Relaxed surfaces of Nb2W5 (R-3m)

Miller indices refer to the conventional cell with roughly a = 4.5 Å, c = 19.5 Å. A slab's termination, or an adsorbate's site, needn't be the most stable one. Unless it was free, the lattice is the bulk crystal's, which may come from another functional.

A (0 1 -1 14) slab (16 Nb and 40 W atoms), relaxed in r2SCAN:
56
Lattice="4.5243 0 0 0 19.3999 0 0 0 24.0284" pbc="T T F"
Nb 0 6.539 7.534
Nb 0 12.145 7.523
W 0 1.005 7.644
W 0 3.751 7.604
W 0 9.4 7.629
W 0 14.949 7.637
W 0 17.63 7.625
W 2.262 0.006 8.711
Nb 2.262 2.782 8.714
Nb 2.262 8.356 8.717
W 2.262 13.906 8.725
W 2.262 16.664 8.747
W 2.262 5.568 8.766
W 2.262 11.151 8.762
W 0 10.176 10.015
W 0 12.946 10.042
W 0 15.697 10.032
W 0 1.852 10.065
Nb 0 4.624 10.059
W 0 7.407 10.059
Nb 0 18.477 10.069
W 2.262 6.48 11.329
W 2.262 9.255 11.343
W 2.262 12.011 11.288
Nb 2.262 14.794 11.335
Nb 2.262 0.945 11.368
W 2.262 3.721 11.412
W 2.262 17.571 11.359
W 0 8.34 12.616
W 0 0.05 12.741
W 0 2.806 12.685
W 0 5.581 12.7
Nb 0 11.116 12.66
W 0 13.889 12.669
Nb 0 16.666 12.694
W 2.262 1.885 14.014
W 2.262 4.654 13.969
Nb 2.262 7.437 13.97
W 2.262 10.209 13.964
Nb 2.262 12.983 13.959
W 2.262 15.764 13.996
W 2.262 18.515 13.986
W 0 0.91 15.267
Nb 0 3.705 15.311
W 0 6.493 15.262
Nb 0 9.279 15.314
W 0 12.055 15.317
W 0 14.797 15.281
W 0 17.555 15.303
W 2.262 2.661 16.399
W 2.262 8.31 16.424
W 2.262 11.056 16.385
W 2.262 13.831 16.403
W 2.262 16.512 16.392
Nb 2.262 5.522 16.494
Nb 2.262 19.315 16.505

A (12-35) slab (16 Nb and 40 W atoms), relaxed in r2SCAN with the first 22 atoms held:
56
Lattice="6.9888 0 0 1.4645 11.8804 0 0 0 25.6385" pbc="T T F"
Nb 5.151 3.673 10.75
Nb 7.362 5.984 10.95
W 2.556 8.3 11.139
W 4.742 10.615 11.328
W 5.524 1.042 11.542
W 0.783 3.349 11.756
W 2.968 5.665 11.945
Nb 5.151 7.98 12.134
Nb 7.362 10.292 12.334
W 1.092 0.727 12.523
W 3.277 3.042 12.712
W 5.524 5.349 12.926
W 7.772 7.657 13.14
W 2.968 9.972 13.329
Nb 3.687 0.407 13.518
Nb 5.898 2.719 13.718
W 1.092 5.034 13.907
W 3.277 7.349 14.096
W 5.524 9.657 14.31
W 6.307 0.084 14.524
W 1.504 2.399 14.713
Nb 3.687 4.715 14.902
W 0.161 0.036 7.618
W 2.344 2.237 7.79
W 4.458 4.512 7.992
Nb 6.625 6.925 8.083
Nb 1.907 9.26 8.218
W 3.979 11.606 8.465
W 4.703 2.033 8.568
W 6.944 4.38 8.752
W 2.216 6.647 9.009
W 4.406 8.966 9.227
Nb 6.633 11.216 9.304
Nb 0.365 1.693 9.554
W 2.546 4.004 9.726
W 4.74 6.315 9.918
W 6.986 8.603 10.134
W 2.231 10.916 10.385
W 2.967 1.345 10.585
Nb 5.894 7.032 15.07
W 8.092 9.35 15.266
W 3.299 11.657 15.487
W 4.051 2.08 15.731
W 6.305 4.381 15.936
W 1.519 6.706 16.105
Nb 3.704 9.018 16.345
W 6.63 1.706 16.622
Nb 5.899 11.308 16.568
W 1.84 4.057 16.863
W 4.098 6.342 17.08
W 6.364 8.622 17.231
W 1.522 10.944 17.295
Nb 2.085 1.498 17.569
Nb 4.425 3.804 17.769
W 6.553 6.138 17.844
W 1.746 8.368 18.031

A (12-32) slab (14 Nb and 35 W atoms), relaxed in r2SCAN:
49
Lattice="8.3254 0 0 -0.9493 9.4277 0 0 0 24.8201" pbc="T T F"
Nb 4.019 3.448 7.53
W 7.075 4.404 7.841
W 1.809 5.133 7.999
W 4.92 5.875 8.106
W -0.266 6.713 8.313
W 2.804 7.569 8.533
Nb 5.829 8.45 8.591
Nb 0.614 9.292 8.784
W 4.594 0.679 9.116
W 7.666 1.544 9.307
W 2.474 2.411 9.45
W 5.565 3.226 9.659
W 0.304 4.083 9.905
Nb 3.372 4.947 10.141
Nb 6.449 5.834 10.359
W 1.195 6.685 10.559
W 4.267 7.532 10.757
W 7.386 8.357 10.932
W 2.162 9.169 11.134
W 6.186 0.59 11.328
Nb 0.915 1.442 11.536
Nb 3.999 2.282 11.766
W 7.065 3.156 11.991
W 1.798 4.015 12.209
W 4.917 4.838 12.41
W -0.288 5.66 12.611
W 2.77 6.519 12.829
Nb 5.836 7.393 13.054
Nb 0.594 8.234 13.284
W 3.649 9.085 13.492
W 7.673 0.507 13.686
W 2.449 1.318 13.888
W 5.568 2.143 14.063
W 0.315 2.991 14.261
Nb 3.386 3.842 14.461
Nb 6.463 4.728 14.679
W 1.205 5.592 14.915
W 4.27 6.45 15.161
W 7.361 7.264 15.37
W 2.168 8.131 15.513
W 5.241 8.996 15.704
Nb 0.895 0.384 16.036
Nb 4.005 1.225 16.229
W 7.031 2.106 16.287
W 1.776 2.963 16.507
W 4.915 3.8 16.714
W -0.3 4.542 16.822
W 2.76 5.272 16.979
Nb 5.815 6.228 17.29

A (12-35) slab (32 Nb and 80 W atoms), relaxed in r2SCAN:
112
Lattice="11.9703 0 0 -1.71 13.8725 0 0 0 25.852" pbc="T T F"
W -1.605 13.692 7.621
W 1.728 4.893 7.8
W 0.825 11.844 7.823
W 4.185 3.021 8.006
W 3.353 9.996 8.014
Nb 6.841 1.187 8.079
Nb 5.929 8.16 8.082
Nb 7.736 13.085 8.21
Nb 8.51 6.105 8.295
W 10.307 11.321 8.488
W 1.748 2.509 8.599
W 11.201 4.388 8.559
W 0.923 9.471 8.603
W 4.355 0.571 8.763
W 3.462 7.501 8.777
W 5.992 5.535 9.007
W 5.185 12.482 9
W 8.593 3.646 9.242
W 7.757 10.575 9.207
Nb 11.109 1.718 9.296
Nb 10.275 8.662 9.272
Nb 0.852 6.795 9.49
Nb 0.027 13.705 9.576
W 3.407 4.896 9.741
W 2.591 11.83 9.75
W 5.99 3.001 9.922
W 5.149 9.929 9.918
W 8.549 1.049 10.128
W 7.695 7.973 10.109
W 10.255 6.055 10.358
W 9.401 12.979 10.385
W 0.839 4.159 10.586
W -0.004 11.084 10.601
Nb 3.417 2.268 10.789
Nb 2.565 9.199 10.78
Nb 5.993 0.363 10.947
Nb 5.141 7.29 10.949
W 6.84 12.349 11.127
W 7.688 5.403 11.152
W 10.259 3.518 11.338
W 9.405 10.451 11.326
W -0.015 8.501 11.517
W 0.846 1.574 11.551
W 2.561 6.566 11.75
W 1.72 13.497 11.783
W 5.134 4.678 11.961
W 4.287 11.609 11.958
Nb 7.702 2.793 12.142
Nb 6.85 9.725 12.116
Nb 10.265 0.897 12.324
Nb 9.407 7.826 12.302
W 0.002 5.945 12.519
W -0.85 12.878 12.535
W 2.568 4.058 12.724
W 1.715 10.988 12.725
W 5.131 2.112 12.927
W 4.275 9.041 12.925
W 7.691 0.164 13.127
W 6.837 7.094 13.128
W 9.403 5.207 13.333
W 8.545 12.146 13.317
Nb -0.86 10.255 13.528
Nb -0.002 3.326 13.55
Nb 2.555 1.427 13.736
Nb 1.703 8.36 13.71
W 4.271 6.474 13.891
W 3.408 13.416 13.894
W 6.844 4.586 14.102
W 5.975 11.528 14.069
W 9.42 2.651 14.335
W 8.56 9.578 14.301
W 0 0.701 14.526
W -0.853 7.634 14.514
W 1.718 5.749 14.7
W 0.855 12.676 14.725
Nb 4.265 3.862 14.903
Nb 3.413 10.789 14.905
Nb 6.84 1.953 15.072
Nb 5.988 8.884 15.063
W 9.41 0.069 15.251
W 8.566 6.993 15.266
W 11.121 5.097 15.494
W 10.265 12.045 15.467
W 1.71 3.179 15.743
W 0.856 10.103 15.724
W 4.257 1.223 15.934
W 3.415 8.151 15.93
W 5.998 6.256 16.111
W 5.104 13.194 16.102
Nb 7.668 11.319 16.276
Nb 8.553 4.357 16.362
W 1.648 0.577 16.645
Nb 11.101 2.491 16.58
W 0.812 7.506 16.61
Nb 10.267 9.435 16.556
W 3.413 5.617 16.845
W 2.511 12.543 16.852
W 5.943 3.651 17.075
W 5.05 10.581 17.089
W 8.482 1.682 17.249
W 10.174 6.764 17.293
W 7.657 8.643 17.253
W 9.358 13.704 17.364
Nb 0.895 5.047 17.557
Nb -0.041 11.94 17.642
W 6.052 1.156 17.838
Nb 3.477 2.992 17.77
W 5.221 8.131 17.846
Nb 2.565 9.965 17.773
W 6.87 13.181 18.029
W 7.677 6.259 18.052
W 9.3 11.333 18.231

A (11-29) slab (14 Nb and 35 W atoms), relaxed in r2SCAN:
49
Lattice="7.8364 0 0 -1.3061 9.3849 0 0 0 25.4983" pbc="T T F"
Nb 0.036 3.777 7.546
W 6.65 0.849 7.868
W 3.96 7.409 8.064
W 2.568 4.513 8.228
W 1.238 1.516 8.34
W 6.452 7.986 8.568
Nb 5.175 5.122 8.675
Nb 3.874 2.164 8.843
W 1.245 8.664 9.222
W -0.001 5.76 9.4
W 6.535 2.845 9.603
W 3.904 9.278 9.813
W 2.604 6.382 10.05
Nb 1.314 3.47 10.317
Nb 0.012 0.553 10.561
W 5.24 7.036 10.773
W 3.928 4.147 10.984
W 2.627 1.201 11.172
W 0.01 7.629 11.38
W 6.522 4.738 11.609
Nb 5.214 1.844 11.842
Nb 2.608 8.308 12.077
W 1.299 5.418 12.326
W -0.002 2.525 12.569
W 5.224 8.955 12.749
W 3.921 6 12.929
W 2.62 3.106 13.173
Nb 1.31 0.216 13.421
Nb 6.541 6.68 13.657
W 5.232 3.787 13.889
W 3.908 0.896 14.119
W 1.291 7.324 14.326
W -0.01 4.377 14.514
W 6.515 1.489 14.726
Nb 3.906 7.971 14.937
Nb 2.604 5.054 15.182
W 1.314 2.143 15.449
W 6.545 8.631 15.685
W 5.22 5.68 15.895
W 3.919 2.765 16.098
W 1.367 9.246 16.276
Nb 0.045 6.361 16.655
Nb 6.58 3.402 16.823
W 5.302 0.538 16.931
W 2.68 7.008 17.159
W 1.351 4.012 17.27
W -0.041 1.115 17.434
W 5.104 7.675 17.63
Nb 3.882 4.748 17.953
